Relaxed structures: P63/mmc Dy(10-11) on Cmcm YSi(001)

3 cells of Dy(10-11) on 3 of YSi(001), with [01-1-1] along [310]; the film is strained by +0.4% and −3.1% in the plane and +0.9% along its normal. The learned potential PET-MAD placed the film on the substrate, for up to three pairs of terminations. DFT then relaxed up to 6 Å on each side of the interface, with the rest of the substrate held and the rest of the film rigid, and the same atoms of each slab alone.

The interface (Dy30Si18Y18), relaxed in r2SCAN+rVV10:
66
Lattice="6.4143 5.2628 0 -6.4143 5.2628 0 0 0 38.4" pbc="T T F"
Si -4.279 5.894 7.441
Si -0.003 5.894 7.441
Si 4.273 5.894 7.441
Y -2.139 3.858 7.465
Y 2.137 3.858 7.465
Y -0.001 9.121 7.465
Y 0.001 1.488 9.363
Si -4.276 4.475 9.373
Si 0.001 4.475 9.373
Si 4.277 4.475 9.373
Y -2.137 6.751 9.363
Y 2.139 6.751 9.363
Y -2.138 3.77 11.296
Y 2.138 3.77 11.296
Si -4.277 6.028 11.314
Si 0 6.028 11.314
Si 4.276 6.028 11.314
Y 0 9.033 11.296
Y 0.009 1.454 13.236
Si -4.271 4.445 13.231
Si -0.004 4.437 13.232
Si 4.272 4.459 13.214
Y -2.139 6.711 13.245
Y 2.125 6.711 13.246
Si 4.273 6.065 15.12
Y -2.147 3.783 15.247
Y 2.144 3.785 15.228
Si -4.263 6.029 15.18
Si -0.029 5.986 15.181
Y -0.002 9.051 15.164
Y -0.002 1.53 17.033
Si 4.327 4.596 17.002
Y 2.048 6.789 16.952
Y -2.087 6.813 17.051
Si -4.358 4.594 17.173
Si 0.03 4.518 17.343
Dy -2.612 3.204 19.026
Dy -0.111 9.423 19.245
Dy 2.72 4.294 19.26
Dy -3.774 6.068 19.743
Dy -0.124 6.068 19.849
Dy 0.108 2.671 20.269
Dy 4.523 6.078 22.084
Dy -1.939 7.914 22.092
Dy -1.909 4.406 22.291
Dy 1.589 7.956 22.257
Dy 1.569 4.391 22.609
Dy -4.923 6.104 22.75
Dy -0.35 2.626 24.857
Dy -0.35 6.135 24.857
Dy -0.35 9.643 24.857
Dy 3.1 2.622 25.292
Dy -3.315 4.377 25.292
Dy 3.1 6.131 25.292
Dy 1.185 4.379 27.69
Dy -5.229 6.133 27.69
Dy 1.185 7.887 27.69
Dy -1.795 2.622 28.144
Dy 4.619 4.376 28.144
Dy -1.795 6.13 28.144
Dy 2.677 2.622 30.371
Dy -3.737 4.377 30.371
Dy 2.677 6.131 30.371
Dy -0.312 0.864 30.789
Dy -0.312 4.373 30.789
Dy -0.312 7.881 30.789

The strained slab of P63/mmc Dy(10-11) alone (Dy30), relaxed in r2SCAN+rVV10:
30
Lattice="6.4143 5.2628 0 -6.4143 5.2628 0 0 0 25.6" pbc="T T F"
Dy 2.902 4.378 7.249
Dy -3.514 6.132 7.251
Dy 2.901 7.887 7.25
Dy 0.007 2.624 7.618
Dy 0.007 6.133 7.616
Dy 0.006 9.641 7.62
Dy -1.935 4.379 9.831
Dy 4.479 6.133 9.832
Dy -1.936 7.886 9.832
Dy 1.486 4.378 10.266
Dy -4.93 6.133 10.268
Dy 1.485 7.886 10.268
Dy -0.434 2.625 12.585
Dy -0.434 6.134 12.585
Dy -0.434 9.643 12.585
Dy 3.016 2.622 13.02
Dy -3.399 4.376 13.02
Dy 3.016 6.13 13.02
Dy 1.101 4.378 15.418
Dy -5.314 6.132 15.418
Dy 1.101 7.886 15.418
Dy -1.88 2.621 15.872
Dy 4.535 4.375 15.872
Dy -1.88 6.13 15.872
Dy 2.593 2.622 18.099
Dy -3.821 4.376 18.099
Dy 2.593 6.13 18.099
Dy -0.396 0.863 18.517
Dy -0.396 4.372 18.517
Dy -0.396 7.88 18.517
